Relaxed structures from a DFT study of Al substituting for Co at the coincidence interface of B20 CoSi(001) with O-terminated α-quartz SiO2(0001)

They can include metastable forms and reference structures, such as a clean host or a free molecule. Learned potentials proposed many of the starting structures, and made any amorphous part.

A periodic cell (AlCo80O84Si116, net moment 18.3 μB), relaxed in r2SCAN with the first 53 atoms held:
281
Lattice="8.7644 0 0 -4.3822 17.5288 0 0.4487 0.4788 22.386" pbc="T T T"
Si 4.961 2.106 0.055
Si 5.24 7.024 0.192
Co 1.742 8.999 0.379
Si 0.798 11.449 0.407
Si 0.875 2.585 0.453
Si -3.545 15.672 0.505
Si 0.904 15.664 0.513
Co 1.72 0.313 0.612
Co 6.08 4.742 0.554
Co 1.71 4.808 0.555
Si 0.775 6.864 0.585
Co 6.117 9.206 0.722
Co 1.696 13.531 0.729
Co 6.09 0.322 0.773
Co -2.66 13.545 0.801
Si -0.496 4.602 1.247
Si 8.269 0.207 1.279
Si -0.508 8.976 1.32
Si 3.877 13.313 1.329
Si 3.868 0.141 1.441
Co 3.057 2.437 1.383
Si 3.843 4.599 1.356
Co -1.408 6.84 1.446
Co 3.075 6.915 1.446
Si 3.875 9.056 1.356
Co -1.292 11.284 1.366
Si -0.504 13.457 1.439
Co 7.423 2.461 1.516
Co 2.893 11.208 1.535
Co -1.381 15.606 1.588
Co 3.031 15.618 1.562
Si 5.923 9.866 20.24
Si 1.779 1.91 20.289
Si 1.935 6.838 20.293
Si 1.665 12.05 20.29
Si -2.712 14.77 20.303
Si 1.408 17.558 20.334
Si 5.902 5.007 20.362
O 5.599 11.293 20.96
O 2.257 5.487 21.055
O 2.32 0.68 21.152
O 5.605 1.396 21.216
O 0.958 2.953 21.24
O -2.026 13.551 21.185
O 5.63 6.295 21.336
O 5.339 15.816 21.296
O 1.158 16.252 21.252
O 1.503 8 21.426
O 6.083 8.739 21.401
O 1.635 10.843 21.438
O 1.351 13.187 21.415
O 6.093 3.86 21.544
Si -2.283 12.115 22.076
Co 0.815 1.569 2.699
Si 1.702 3.804 2.693
Si 6.035 3.775 2.684
Co 0.808 5.931 2.729
Co 5.17 5.917 2.716
Si 1.687 8.175 2.708
Si 6.027 8.152 2.748
Co 0.77 10.278 2.668
Co 5.183 1.575 2.75
Co 5.175 10.334 2.794
Si -2.737 12.514 2.779
Si 1.657 12.561 2.799
Co 5.146 14.701 2.799
Si -2.723 16.948 2.776
Si 1.691 16.937 2.809
Co 0.789 14.715 2.851
Si -1.338 5.965 3.535
Si -1.368 10.351 3.537
Si 3.043 1.6 3.557
Si 7.436 1.588 3.573
Co -0.424 3.718 3.64
Co 3.933 3.718 3.622
Si 3.042 5.975 3.553
Co -0.439 8.114 3.634
Co 3.927 8.108 3.648
Si 3.034 10.347 3.588
Si -1.363 14.732 3.642
Si 3.035 14.739 3.633
Co -0.453 12.472 3.672
Co 3.909 12.485 3.711
Co -0.433 16.88 3.712
Co 3.942 16.892 3.685
Co 1.732 0.298 4.921
Co 6.12 0.292 4.947
Co 1.74 4.644 4.888
Co 6.126 4.632 4.856
Si 0.858 6.778 4.947
Si 5.236 6.77 4.947
Co 6.086 9.024 4.906
Co 1.716 9.054 4.896
Si 0.876 2.42 4.966
Si 5.235 2.414 4.96
Si 0.834 11.167 4.983
Si 5.24 11.177 4.998
Co -2.671 13.418 4.951
Co 1.722 13.401 4.959
Si -3.551 15.563 5.011
Si 0.848 15.563 5.063
Si 3.855 0.223 5.847
Si 8.236 0.209 5.843
Co 7.362 2.474 5.81
Si -0.508 4.617 5.754
Si 3.87 4.589 5.762
Co -1.387 6.835 5.786
Co 2.988 6.835 5.813
Si -0.543 8.993 5.759
Si 3.854 8.972 5.788
Co -1.391 11.231 5.842
Si -0.507 13.363 5.822
Si 3.855 13.379 5.838
Co -1.406 15.654 5.832
Co 3.018 2.436 5.851
Co 2.94 11.247 5.874
Co 2.968 15.634 5.873
Co 5.221 1.501 7.087
Co 0.768 1.555 7.091
Si 1.689 3.753 7.141
Co 0.821 5.915 7.096
Co 5.184 5.903 7.078
Si 6.039 8.145 7.121
Co 0.815 10.25 7.096
Co 5.141 10.303 7.122
Co 5.152 14.731 7.15
Si 6.087 3.741 7.213
Si 1.685 8.13 7.169
Si -2.731 12.55 7.226
Co 0.784 14.69 7.198
Si -2.71 16.974 7.202
Si 1.64 12.491 7.407
Si 1.651 16.926 7.371
Si -1.437 14.666 7.801
Si 3.031 5.956 7.95
Si 7.451 6.008 7.944
Si 2.95 14.687 7.936
Si 7.405 1.53 7.976
Co 3.94 3.734 7.971
Co -0.431 3.793 7.955
Co -0.464 8.122 7.961
Si 2.992 10.307 7.966
Si -1.276 10.399 7.98
Co 3.915 12.495 8.021
Si 3.183 1.597 8.056
Co 3.889 8.079 8.06
Co -0.553 12.591 8.081
Co 3.935 16.911 8.146
Co -0.536 16.775 8.283
Co 1.706 0.49 9.239
Co 6.158 4.743 9.245
Co 6.118 9.071 9.19
Co 1.697 4.649 9.291
Si 5.299 6.833 9.349
Co 1.74 8.947 9.382
Co -2.646 13.481 9.433
Si 0.683 2.461 9.535
Si 0.809 6.825 9.463
Si 5.191 11.125 9.469
Si -2.815 15.82 9.491
Co 1.813 15.998 9.484
Co 5.416 0.879 9.622
Co 0.634 11.133 9.555
Co 1.941 13.364 9.59
Co 7.137 2.682 9.84
Si 4.029 4.742 9.941
Co 3.972 14.946 9.86
Si -0.52 9.114 10.039
Co 2.949 11.09 10.02
Al -0.239 14.505 9.952
Co -1.336 7.002 10.146
Co 3.028 2.53 10.213
Si -0.518 4.739 10.198
Co 2.958 6.704 10.241
Si 3.99 9.037 10.165
Si 3.198 17.701 10.195
Si -1.302 11.964 10.382
Si -0.882 17.683 10.509
Si 4.046 12.898 10.682
Si 1.838 14.77 11.302
Si 5.687 2.171 11.415
Si 1.876 5.134 11.44
Si 1.661 10.061 11.489
O 4.021 8.051 11.584
O 3.812 17.711 11.744
O 0.184 4.953 11.911
O 0.164 14.85 11.873
O 4.263 2.852 11.994
O 7.1 6.803 12.024
O -1.409 11.927 12.04
O -1.175 17.019 12.014
O 0.226 9.934 12.329
O 4.315 12.8 12.309
O 6.469 1.855 12.832
O 2.507 4.565 12.831
O 2.576 9.746 12.834
O 2.533 14.715 12.771
Si -0.709 5.984 12.961
Si -0.48 15.926 12.983
Si 7.838 0.997 13.105
Si 3.656 8.586 13.102
Si -0.559 11.095 13.144
Si 3.621 3.517 13.352
Si 3.649 13.74 13.434
O 0.305 1.933 13.601
O 0.462 6.825 13.69
O 4.948 9.215 13.798
O 0.476 12.09 13.889
O -1.447 15.086 13.948
O 0.621 16.688 13.867
O 7.329 5 14.017
O 3.022 7.407 14.007
O 4.758 14.687 14.078
O 2.881 2.354 14.175
O 4.754 4.291 14.159
O -1.465 10.332 14.212
O 3.105 17.494 14.297
O 2.963 12.806 14.542
Si 1.413 2.017 14.791
Si 1.635 7.038 14.775
Si 6.065 9.575 14.895
Si -2.645 14.587 14.916
Si 6.126 4.53 14.982
Si 1.73 17.026 15.002
Si 1.562 12.233 15.086
O 1.484 0.575 15.491
O -2.415 13.072 15.451
O 1.849 5.688 15.617
O 6.565 8.201 15.579
O 6.531 3.146 15.695
O 1.878 10.796 15.724
O 1.211 8.239 15.761
O 2.06 15.678 15.818
O 1.071 3.172 15.865
O 5.574 0.681 15.975
O 5.49 10.598 16.01
O 5.833 5.686 16.067
O 0.995 13.271 16.193
O -2.819 15.543 16.19
Si 5.868 12.05 16.623
Si 1.437 4.529 16.666
Si 6.097 7.14 16.707
Si 1.462 9.554 16.652
Si -2.967 17.058 16.715
Si 5.989 2.049 16.759
Si 1.465 14.65 16.913
O 4.526 12.584 17.339
O 4.713 7.659 17.353
O 0.095 9.94 17.413
O 4.712 2.663 17.526
O 0.105 4.94 17.485
O 4.403 17.186 17.525
O 2.711 4.362 17.639
O 0.175 15.329 17.583
O -1.675 17.306 17.642
O 2.649 9.293 17.706
O -1.683 11.899 17.692
O 7.198 1.763 17.782
O 7.263 7.029 17.817
O 2.629 14.33 17.989
Si 3.82 8.461 18.427
Si -0.626 10.937 18.449
Si 3.799 3.557 18.521
Si 3.788 13.354 18.549
Si -0.666 16.376 18.488
Si 8.182 0.75 18.573
Si -0.524 5.971 18.562
O 0.69 1.542 19.136
O 0.347 17.45 19.134
O 4.747 9.529 19.214
O 0.471 11.848 19.221
O 4.762 4.62 19.307
O 0.67 6.773 19.269
O 4.911 14.184 19.335
O 3.203 7.419 19.471
O -1.418 10.004 19.504
O 3.059 12.267 19.52
O -1.513 15.455 19.497
O 3.047 2.63 19.576
O 7.325 5.162 19.629
O 2.913 17.558 19.719

A periodic cell (AlCo80O84Si116, net moment 16.6 μB), relaxed in r2SCAN with the first 53 atoms held:
281
Lattice="8.7644 0 0 -4.3822 17.5288 0 0.4487 0.4788 22.386" pbc="T T T"
Si 4.961 2.106 0.055
Si 5.24 7.024 0.192
Co 1.742 8.999 0.379
Si 0.798 11.449 0.407
Si 0.875 2.585 0.453
Si -3.545 15.672 0.505
Si 0.904 15.664 0.513
Co 1.72 0.313 0.612
Co 6.08 4.742 0.554
Co 1.71 4.808 0.555
Si 0.775 6.864 0.585
Co 6.117 9.206 0.722
Co 1.696 13.531 0.729
Co 6.09 0.322 0.773
Co -2.66 13.545 0.801
Si -0.496 4.602 1.247
Si 8.269 0.207 1.279
Si -0.508 8.976 1.32
Si 3.877 13.313 1.329
Si 3.868 0.141 1.441
Co 3.057 2.437 1.383
Si 3.843 4.599 1.356
Co -1.408 6.84 1.446
Co 3.075 6.915 1.446
Si 3.875 9.056 1.356
Co -1.292 11.284 1.366
Si -0.504 13.457 1.439
Co 7.423 2.461 1.516
Co 2.893 11.208 1.535
Co -1.381 15.606 1.588
Co 3.031 15.618 1.562
Si 5.923 9.866 20.24
Si 1.779 1.91 20.289
Si 1.935 6.838 20.293
Si 1.665 12.05 20.29
Si -2.712 14.77 20.303
Si 1.408 17.558 20.334
Si 5.902 5.007 20.362
O 5.599 11.293 20.96
O 2.257 5.487 21.055
O 2.32 0.68 21.152
O 5.605 1.396 21.216
O 0.958 2.953 21.24
O -2.026 13.551 21.185
O 5.63 6.295 21.336
O 5.339 15.816 21.296
O 1.158 16.252 21.252
O 1.503 8 21.426
O 6.083 8.739 21.401
O 1.635 10.843 21.438
O 1.351 13.187 21.415
O 6.093 3.86 21.544
Si -2.283 12.115 22.076
Co 0.816 1.57 2.69
Co 5.18 1.576 2.743
Si 1.7 3.799 2.689
Si 6.031 3.771 2.681
Co 0.801 5.925 2.732
Co 5.166 5.913 2.716
Si 6.022 8.148 2.747
Si 1.684 8.173 2.711
Co 0.767 10.277 2.667
Co 5.168 10.33 2.796
Si -2.739 12.508 2.776
Si 1.649 12.555 2.797
Co 5.146 14.693 2.803
Si -2.724 16.946 2.78
Si 1.687 16.933 2.808
Co 0.786 14.71 2.852
Si -1.345 5.96 3.535
Si -1.373 10.345 3.535
Si 3.035 1.59 3.556
Si 7.435 1.579 3.565
Co -0.425 3.713 3.639
Co 3.928 3.714 3.62
Si 3.04 5.974 3.554
Co -0.45 8.105 3.629
Co 3.926 8.105 3.647
Si 3.024 10.34 3.593
Si -1.364 14.729 3.648
Si 3.032 14.734 3.631
Co -0.46 12.462 3.679
Co 3.906 12.481 3.707
Co -0.435 16.874 3.711
Co 3.939 16.883 3.678
Co 1.726 0.28 4.924
Co 6.119 0.286 4.94
Si 5.231 2.406 4.946
Co 1.731 4.639 4.878
Co 6.12 4.628 4.851
Si 5.226 6.765 4.947
Co 1.698 9.037 4.893
Co 6.086 9.02 4.907
Co -2.679 13.407 4.949
Si 0.872 2.4 4.96
Si 0.85 6.777 4.951
Si 0.827 11.155 4.992
Si 5.224 11.164 4.998
Co 1.717 13.391 4.956
Si -3.548 15.559 5.023
Si 0.843 15.561 5.056
Si 3.833 0.205 5.848
Si 8.247 0.205 5.828
Co 3.006 2.436 5.833
Co 7.358 2.465 5.794
Si -0.512 4.606 5.75
Si 3.857 4.584 5.759
Co -1.4 6.82 5.783
Co 2.977 6.834 5.819
Si -0.544 8.979 5.762
Si 3.833 8.963 5.786
Si -0.533 13.356 5.833
Si 3.85 13.368 5.84
Co -1.41 11.224 5.856
Co 2.946 11.234 5.876
Co -1.415 15.608 5.862
Co 2.976 15.621 5.87
Co 0.769 1.537 7.097
Co 5.218 1.514 7.063
Si 1.681 3.736 7.14
Co 0.817 5.904 7.094
Co 5.172 5.889 7.073
Si 6.028 8.126 7.132
Co 0.783 10.268 7.109
Co 5.117 10.275 7.115
Si 6.076 3.73 7.193
Si 1.67 8.141 7.179
Si -2.755 12.531 7.208
Co 0.784 14.675 7.155
Co 5.127 14.704 7.171
Si -2.723 16.931 7.233
Si 1.641 12.554 7.312
Si 1.674 16.943 7.313
Co -0.437 3.772 7.946
Si 3.023 5.945 7.949
Si 7.433 5.959 7.932
Co -0.491 8.067 7.945
Si -1.367 14.677 7.911
Si 7.395 1.532 7.969
Si 3.161 1.581 8.038
Co 3.927 3.715 7.959
Si 2.986 10.299 7.999
Si -1.333 10.356 7.984
Co 3.886 12.453 8.028
Si 2.937 14.714 7.966
Co 3.881 8.084 8.09
Co -0.562 12.496 8.147
Co -0.476 16.873 8.123
Co 3.897 16.929 8.109
Co 1.701 0.453 9.245
Co 6.137 4.688 9.243
Co 6.138 9.058 9.218
Co 1.696 4.623 9.29
Si 5.277 6.792 9.344
Co -2.803 13.456 9.323
Si 0.804 6.789 9.45
Co 1.684 8.959 9.417
Al 0.857 11.213 9.432
Si 0.683 2.434 9.528
Si 5.246 11.147 9.496
Co 1.711 16.051 9.462
Co 5.393 0.903 9.608
Co 1.937 13.421 9.6
Si -2.655 15.8 9.739
Co 7.138 2.66 9.848
Si 4.011 4.706 9.933
Co 4.009 15.101 9.86
Co -0.528 15.021 9.979
Co -1.372 6.886 10.14
Si -0.52 8.894 10.061
Co 3.043 11.045 10.116
Co 3.036 2.477 10.207
Si -0.512 4.689 10.197
Co 2.955 6.684 10.238
Si 4.017 9.023 10.202
Si 3.175 17.672 10.198
Si -1.075 12.835 10.431
Si -0.828 17.472 10.506
Si 4.035 12.945 10.64
Si 1.622 14.811 11.303
Si 5.678 2.145 11.42
Si 1.885 5.108 11.438
O 4.022 7.99 11.599
Si 1.829 10.043 11.577
O 3.78 17.704 11.754
O 0.205 4.921 11.914
O 4.244 2.799 11.996
O 7.076 6.717 12.025
O -1.238 12.271 11.962
O 0.296 10.263 12.147
O 0.133 14.96 12.078
O -1.112 17.214 12.149
O 4.383 12.97 12.259
O 2.568 14.842 12.646
O 6.477 1.869 12.837
O 2.528 4.55 12.826
Si -0.683 5.954 12.959
O 2.455 9.493 12.98
Si 7.843 1.007 13.113
Si 3.662 8.437 13.144
Si -0.559 11.285 13.058
Si -0.504 16.067 13.118
Si 3.641 3.505 13.353
Si 3.624 13.851 13.37
O 0.329 1.934 13.591
O 0.484 6.84 13.654
O 4.915 9.151 13.816
O -1.567 10.386 13.919
O 7.394 4.98 14.046
O 3.087 7.232 14.047
O 0.384 12.163 14.012
O -1.534 15.256 14.043
O 0.6 16.771 14.038
O 4.803 4.283 14.117
O 4.686 14.765 14.133
O 2.899 2.379 14.221
O 3.122 17.533 14.331
O 2.899 12.857 14.408
Si 1.425 2.008 14.796
Si 1.642 7.008 14.773
Si 6.089 9.624 14.803
Si 6.145 4.566 14.976
Si -2.715 14.668 14.966
Si 1.57 12.285 15.101
Si 1.776 17.077 15.094
O -2.426 13.145 15.449
O 1.511 0.554 15.472
O 1.758 5.665 15.636
O 6.646 8.301 15.558
O 1.269 8.27 15.708
O 1.923 10.842 15.714
O 6.535 3.217 15.757
O 1.056 3.13 15.899
O 5.546 10.666 15.912
O 2.128 15.719 15.883
O 5.827 5.787 15.981
O 5.657 0.726 16.084
O 1.067 13.306 16.246
O -2.917 15.551 16.288
Si 1.491 9.582 16.619
Si 5.876 12.094 16.599
Si 1.395 4.5 16.69
Si 6.136 7.217 16.66
Si -3.003 17.093 16.739
Si 6 2.125 16.826
Si 1.499 14.696 16.96
O 4.758 7.729 17.329
O 4.517 12.585 17.326
O 0.112 9.967 17.371
O 4.676 2.704 17.53
O 0.067 4.9 17.513
O 4.343 17.294 17.488
O 0.179 15.367 17.582
O 2.675 4.381 17.663
O 2.657 9.305 17.692
O -1.678 11.915 17.669
O -1.712 17.325 17.674
O 7.293 7.043 17.772
O 7.176 1.894 17.901
O 2.64 14.364 18.055
Si 3.825 8.471 18.417
Si -0.625 10.941 18.424
Si 3.773 3.585 18.539
Si -0.68 16.395 18.496
Si 8.158 0.813 18.593
Si -0.53 5.978 18.556
Si 3.793 13.349 18.555
O 0.698 1.556 19.139
O 0.336 17.466 19.143
O 4.726 9.534 19.238
O 0.467 11.838 19.223
O 4.749 4.641 19.316
O 0.668 6.77 19.267
O 4.928 14.163 19.335
O 3.195 7.41 19.44
O -1.433 10.002 19.466
O 3.059 12.256 19.516
O -1.51 15.456 19.501
O 3.048 2.642 19.595
O 7.313 5.187 19.626
O 2.912 17.564 19.72

A periodic cell (AlCo80O84Si116, net moment 23.1 μB), relaxed in r2SCAN with the first 53 atoms held:
281
Lattice="8.7644 0 0 -4.3822 17.5288 0 0.4487 0.4788 22.386" pbc="T T T"
Si 4.961 2.106 0.055
Si 5.24 7.024 0.192
Co 1.742 8.999 0.379
Si 0.798 11.449 0.407
Si 0.875 2.585 0.453
Si -3.545 15.672 0.505
Si 0.904 15.664 0.513
Co 1.72 0.313 0.612
Co 6.08 4.742 0.554
Co 1.71 4.808 0.555
Si 0.775 6.864 0.585
Co 6.117 9.206 0.722
Co 1.696 13.531 0.729
Co 6.09 0.322 0.773
Co -2.66 13.545 0.801
Si -0.496 4.602 1.247
Si 8.269 0.207 1.279
Si -0.508 8.976 1.32
Si 3.877 13.313 1.329
Si 3.868 0.141 1.441
Co 3.057 2.437 1.383
Si 3.843 4.599 1.356
Co -1.408 6.84 1.446
Co 3.075 6.915 1.446
Si 3.875 9.056 1.356
Co -1.292 11.284 1.366
Si -0.504 13.457 1.439
Co 7.423 2.461 1.516
Co 2.893 11.208 1.535
Co -1.381 15.606 1.588
Co 3.031 15.618 1.562
Si 5.923 9.866 20.24
Si 1.779 1.91 20.289
Si 1.935 6.838 20.293
Si 1.665 12.05 20.29
Si -2.712 14.77 20.303
Si 1.408 17.558 20.334
Si 5.902 5.007 20.362
O 5.599 11.293 20.96
O 2.257 5.487 21.055
O 2.32 0.68 21.152
O 5.605 1.396 21.216
O 0.958 2.953 21.24
O -2.026 13.551 21.185
O 5.63 6.295 21.336
O 5.339 15.816 21.296
O 1.158 16.252 21.252
O 1.503 8 21.426
O 6.083 8.739 21.401
O 1.635 10.843 21.438
O 1.351 13.187 21.415
O 6.093 3.86 21.544
Si -2.283 12.115 22.076
Co 0.816 1.564 2.696
Co 5.185 1.58 2.743
Si 1.703 3.799 2.695
Si 6.038 3.777 2.685
Co 0.807 5.92 2.737
Co 5.17 5.912 2.72
Si 6.026 8.146 2.748
Si 1.686 8.169 2.71
Co 0.769 10.273 2.668
Co 5.173 10.331 2.794
Si -2.74 12.508 2.773
Si 1.65 12.553 2.791
Co 0.788 14.71 2.843
Co 5.141 14.698 2.798
Si -2.726 16.945 2.78
Si 1.687 16.931 2.795
Si -1.339 5.96 3.541
Si -1.37 10.341 3.537
Si 3.037 1.592 3.552
Si 7.444 1.588 3.565
Co -0.418 3.714 3.646
Co 3.932 3.716 3.623
Si 3.044 5.969 3.558
Co -0.437 8.103 3.637
Co 3.928 8.098 3.649
Si 3.03 10.336 3.585
Si -1.366 14.723 3.634
Si 3.03 14.73 3.625
Co -0.456 12.461 3.668
Co 3.903 12.478 3.712
Co -0.431 16.88 3.69
Co 3.93 16.878 3.696
Co 1.715 0.284 4.923
Co 6.143 0.28 4.921
Si 5.256 2.418 4.932
Co 1.745 4.629 4.897
Co 6.131 4.629 4.868
Co 1.716 9.041 4.896
Co 6.084 9.014 4.906
Co -2.689 13.413 4.938
Si 0.872 2.402 4.977
Si 0.856 6.764 4.961
Si 5.232 6.758 4.96
Si 0.827 11.152 4.978
Si 5.236 11.166 4.996
Co 1.729 13.396 4.953
Si -3.558 15.555 5.021
Si 0.849 15.559 5.032
Si 3.849 0.207 5.793
Co 3.021 2.455 5.825
Co 7.371 2.461 5.801
Si -0.5 4.602 5.771
Si 3.881 4.573 5.78
Co -1.391 6.814 5.792
Co 2.996 6.812 5.823
Si -0.549 8.98 5.763
Si 3.849 8.956 5.788
Si -0.528 13.355 5.794
Si 3.848 13.376 5.843
Co -1.42 15.627 5.807
Si 8.256 0.211 5.852
Co -1.397 11.216 5.851
Co 2.936 11.238 5.866
Co 2.965 15.636 5.875
Co 5.239 1.504 7.024
Co 0.792 1.526 7.142
Co 0.854 5.891 7.113
Co 5.169 5.872 7.107
Si 6.046 8.141 7.116
Co 0.812 10.236 7.081
Co 5.126 10.289 7.111
Co 0.811 14.669 7.125
Si 1.715 3.727 7.191
Si 6.099 3.724 7.236
Si 1.691 8.12 7.162
Si -2.752 12.531 7.2
Co 5.101 14.72 7.191
Si -2.746 16.913 7.25
Si 1.693 16.932 7.333
Si 1.643 12.5 7.379
Si -1.429 14.658 7.774
Si 3.143 1.499 7.89
Si -1.292 5.986 7.94
Co -0.452 8.098 7.948
Si 7.388 1.531 7.958
Co -0.413 3.774 7.974
Si 3.006 5.941 7.968
Si 2.989 10.308 7.969
Si -1.249 10.422 8.045
Co 3.887 12.488 8.01
Co -0.547 12.589 8.029
Si 2.921 14.706 8.025
Co -0.481 16.833 8.032
Co 3.958 3.636 8.088
Co 3.889 8.078 8.068
Co 3.871 16.913 8.209
Co 6.133 9.077 9.177
Co 1.851 0.435 9.311
Co 6.191 4.747 9.27
Si 5.348 6.883 9.333
Co 1.801 4.521 9.415
Si 0.831 6.8 9.437
Co 1.735 8.945 9.372
Co -2.737 13.42 9.353
Co 5.256 1.011 9.519
Si 0.624 2.353 9.536
Co 0.679 11.136 9.481
Si 5.237 11.136 9.451
Co 1.593 16.106 9.53
Co 1.803 13.386 9.622
Co -0.362 14.716 9.683
Si -2.647 15.723 9.668
Co 7.135 2.672 9.833
Si 4.106 4.893 9.94
Si -0.52 9.099 10.026
Co 2.951 11.094 10.019
Co 3.963 15.079 9.985
Co -1.311 6.987 10.126
Si 7.463 0.245 10.206
Al 3.114 2.365 10.249
Si -0.465 4.71 10.203
Co 2.95 6.746 10.248
Si 4.009 9.078 10.175
Si -0.877 12.56 10.396
Si -0.579 17.063 10.435
Si 4.104 12.892 10.615
Si 5.667 2.2 11.36
Si 1.564 10.07 11.435
Si 1.579 14.843 11.352
Si 1.85 5.212 11.486
O 4.03 8.117 11.604
O 3.671 17.752 11.765
O 4.101 2.802 11.887
O 0.168 5.008 11.943
O 7.038 6.814 11.987
O -1.228 12.193 11.969
O -0.913 16.948 12.067
O 0.089 9.973 12.223
O 4.415 12.791 12.246
O 2.947 14.908 12.297
O 0.487 14.797 12.585
O 6.313 1.866 12.837
O 2.419 9.721 12.802
O 2.476 4.579 12.852
Si -0.81 5.99 12.955
Si 7.698 1.024 13.128
Si 3.492 8.563 13.096
Si -0.72 11.112 13.06
Si -0.444 15.939 13.248
Si 3.535 3.466 13.323
Si 3.633 13.778 13.257
O 0.163 1.957 13.637
O 0.245 6.847 13.818
O 2.819 7.299 13.838
O -1.88 10.313 13.806
O 7.217 4.928 13.918
O -1.636 15.182 14.004
O 2.772 2.282 14.076
O 4.706 4.148 14.146
O 4.614 9.148 14.055
O 0.191 11.863 14.144
O 2.595 12.909 14.115
O 4.615 14.571 14.22
O 0.372 16.837 14.301
O 2.971 17.513 14.304
Si 1.328 2.008 14.775
Si 1.516 7.067 14.777
Si 5.929 9.581 14.856
Si 6.066 4.509 14.954
Si 1.465 12.253 15.041
Si -2.753 14.597 14.993
Si 1.693 17.079 15.186
O 1.418 0.574 15.485
O 6.567 8.248 15.527
O -2.393 13.107 15.515
O 6.537 3.193 15.749
O 1.771 5.759 15.672
O 1.249 8.366 15.689
O 2.03 10.913 15.749
O 1.089 3.198 15.839
O 2.125 15.702 15.899
O 5.768 5.737 15.957
O 5.562 10.625 16.03
O 5.691 0.716 16.227
O 1.013 13.312 16.177
O -2.962 15.548 16.267
Si 6.094 7.167 16.642
Si 1.519 9.653 16.62
Si 1.409 4.546 16.675
Si 5.875 12.076 16.662
Si -3.036 17.085 16.734
Si 6.024 2.151 16.881
Si 1.467 14.665 16.944
O 4.73 7.686 17.335
O 0.126 10.044 17.349
O 4.499 12.594 17.331
O 0.073 4.895 17.506
O 4.318 17.289 17.501
O 4.695 2.744 17.553
O 0.156 15.355 17.567
O -1.724 17.312 17.646
O 2.681 4.398 17.654
O 7.275 7.005 17.734
O 2.654 9.308 17.704
O -1.707 11.939 17.762
O 7.21 1.957 17.949
O 2.588 14.314 18.054
Si 3.823 8.466 18.418
Si -0.627 10.953 18.448
Si 3.766 3.608 18.55
Si -0.534 5.972 18.547
Si -0.689 16.393 18.482
Si 8.161 0.822 18.605
Si 3.777 13.347 18.565
O 0.717 1.542 19.134
O 0.331 17.457 19.141
O 4.741 9.526 19.223
O 0.464 11.854 19.236
O 4.733 4.666 19.329
O 0.663 6.767 19.263
O 4.907 14.176 19.341
O 3.194 7.416 19.451
O -1.418 9.985 19.479
O 3.068 12.243 19.532
O -1.519 15.459 19.493
O 3.042 2.654 19.595
O 7.309 5.183 19.618
O 2.911 17.572 19.724
